Relaxed structures: Pnnm In4Te3(010) on F-43m BP(110)

1 cell of In4Te3(010) on 4 of BP(110), with [001] along [001]; the film is strained by +1.7% and −0.2% in the plane and −1.0% along its normal. The learned potential PET-MAD placed the film on the substrate, for up to three pairs of terminations. DFT then relaxed up to 6 Å on each side of the interface, with the rest of the substrate held and the rest of the film rigid, and the same atoms of each slab alone.

The interface (56 B, 24 In, 56 P and 18 Te atoms), relaxed in r2SCAN+rVV10:
154
Lattice="0 4.527 0 -12.8041 0 0 0 0 61.44" pbc="T T F"
P -9.603 1.087 6.556
P -6.402 1.087 6.556
P -3.201 1.087 6.556
P 0 1.087 6.556
B -11.203 2.029 7.027
B -8.002 2.029 7.027
B -4.801 2.029 7.027
B -1.599 2.029 7.027
B -9.603 0.004 8.275
B -6.402 0.004 8.275
B -3.201 0.004 8.275
B 0 0.004 8.275
P -11.204 3.427 8.298
P -8.002 3.427 8.298
P -4.801 3.427 8.298
P -1.6 3.427 8.298
P -9.602 1.128 9.895
P -6.401 1.128 9.895
P -3.2 1.128 9.895
P 0.001 1.128 9.895
B -11.203 2.262 9.908
B -8.002 2.262 9.908
B -4.801 2.262 9.908
B -1.599 2.262 9.908
B -9.603 0 11.502
B -6.402 0 11.502
B -3.201 0 11.502
B 0 0 11.502
P -11.204 3.395 11.502
P -8.003 3.395 11.502
P -4.802 3.395 11.502
P -1.601 3.395 11.502
P -9.603 1.132 13.102
P -6.402 1.132 13.102
P -3.201 1.132 13.102
P 0 1.132 13.102
B -11.204 2.264 13.102
B -8.003 2.264 13.102
B -4.802 2.264 13.102
B -1.601 2.264 13.102
B -9.603 0 14.703
B -6.402 0 14.703
B -3.201 0 14.703
B 0 0 14.703
P -11.204 3.395 14.703
P -8.003 3.395 14.703
P -4.802 3.395 14.703
P -1.601 3.395 14.703
P -9.603 1.132 16.303
P -6.402 1.132 16.303
P -3.201 1.132 16.303
P 0 1.132 16.303
B -11.204 2.264 16.303
B -8.003 2.264 16.303
B -4.802 2.264 16.303
B -1.601 2.264 16.303
B -9.603 0 17.904
B -6.402 0 17.904
B -3.201 0 17.904
B 0 0 17.904
P -11.204 3.395 17.904
P -8.003 3.395 17.904
P -4.802 3.395 17.904
P -1.601 3.395 17.904
P -9.603 1.132 19.504
P -6.402 1.132 19.504
P -3.201 1.132 19.504
P 0 1.132 19.504
B -11.204 2.264 19.504
B -8.003 2.264 19.504
B -4.802 2.264 19.504
B -1.601 2.264 19.504
B -9.603 0 21.105
B -6.402 0 21.105
B -3.201 0 21.105
B 0 0 21.105
P -11.204 3.395 21.105
P -8.003 3.395 21.105
P -4.802 3.395 21.105
P -1.601 3.395 21.105
P -9.604 1.137 22.7
P -6.401 1.137 22.706
P -3.201 1.131 22.711
P -0.002 1.132 22.713
B -11.206 2.268 22.705
B -8.002 2.267 22.706
B -4.801 2.265 22.71
B -1.599 2.266 22.707
B -9.602 0.007 24.292
B 0 0.004 24.322
P -11.208 3.404 24.306
P -8.001 3.405 24.308
P -4.806 3.386 24.324
P -1.595 3.385 24.318
B -6.402 4.524 24.3
B -3.203 4.508 24.306
P -12.795 1.132 25.944
P -6.412 1.148 25.929
P -3.204 1.14 25.921
P -9.604 1.168 25.875
B -4.806 2.245 25.93
B -1.601 2.238 25.909
B -11.206 2.289 25.905
B -8.003 2.285 25.909
B -6.388 4.264 27.22
B -3.218 4.255 27.187
B -9.6 0.015 27.402
P -11.162 3.424 27.529
B -0.027 4.454 27.482
P -1.617 3.309 27.575
P -8.048 3.4 27.604
P -4.805 3.304 27.678
In -9.792 1.683 29.015
Te -0.41 0.911 29.579
In -12.335 3.218 31.046
Te -9.52 2.95 31.653
In -0.92 2.881 33.406
In -9.577 0.791 33.648
Te -5.894 2.891 33.616
Te -12.259 0.653 34.66
In -3.353 2.894 34.817
In -7.107 0.614 35.045
Te -3.142 0.63 36.633
Te -9.632 2.906 36.921
In -12.778 2.938 37.016
In -5.884 0.614 37.575
In -9.567 0.654 38.685
In -2.684 2.844 39.245
Te -5.833 2.889 39.331
Te -12.311 0.634 39.633
In -8.038 0.652 41.013
In -12.122 2.893 41.475
Te -3.042 0.644 41.661
Te -9.441 2.912 42.416
In -5.723 0.626 42.604
In -1.636 2.89 43.062
Te -5.909 2.9 44.444
Te -12.228 0.624 44.743
In -9.086 0.591 44.838
In -3.164 2.92 45.391
In -12.284 2.878 46.499
In -6.377 0.671 47.055
Te -3.228 0.647 47.152
Te -9.541 2.891 47.448
In -0.776 2.905 48.965
In -9.804 0.627 49.285
Te -6.029 2.905 49.453
In -3.286 2.908 50.233
Te -12.399 0.639 50.407
In -7.407 0.639 50.797
Te -3.214 0.645 52.175
In -5.972 0.651 53.184
In -2.817 2.91 54.49
Te -5.928 2.912 54.912

The strained slab of Pnnm In4Te3(010) alone (24 In and 18 Te atoms), relaxed in r2SCAN+rVV10:
42
Lattice="0 4.527 0 -12.8041 0 0 0 0 40.32" pbc="T T F"
Te -12.281 0.688 7.299
In -9.212 0.687 7.654
In -12.308 2.951 9.024
Te -9.549 2.95 10.003
In -0.955 2.96 11.399
Te -5.908 2.941 11.789
In -9.624 0.688 11.93
Te -12.357 0.696 12.728
In -3.337 2.941 12.927
In -7.119 0.677 13.218
Te -3.095 0.68 14.755
Te -9.585 2.956 15.043
In -12.732 2.987 15.138
In -5.837 0.664 15.698
In -9.521 0.703 16.807
In -2.638 2.893 17.367
Te -5.786 2.938 17.453
Te -12.265 0.683 17.755
In -7.992 0.701 19.135
In -12.076 2.943 19.597
Te -2.996 0.693 19.783
Te -9.395 2.962 20.538
In -5.677 0.675 20.726
In -1.589 2.94 21.184
Te -5.862 2.949 22.566
Te -12.182 0.674 22.865
In -9.04 0.64 22.96
In -3.118 2.969 23.513
In -12.238 2.927 24.622
In -6.331 0.72 25.177
Te -3.181 0.697 25.274
Te -9.495 2.941 25.57
In -0.73 2.954 27.087
In -9.758 0.677 27.407
Te -5.983 2.954 27.575
In -3.24 2.957 28.355
Te -12.352 0.689 28.529
In -7.36 0.689 28.919
Te -3.167 0.695 30.297
In -5.926 0.701 31.306
In -2.771 2.96 32.612
Te -5.882 2.961 33.034
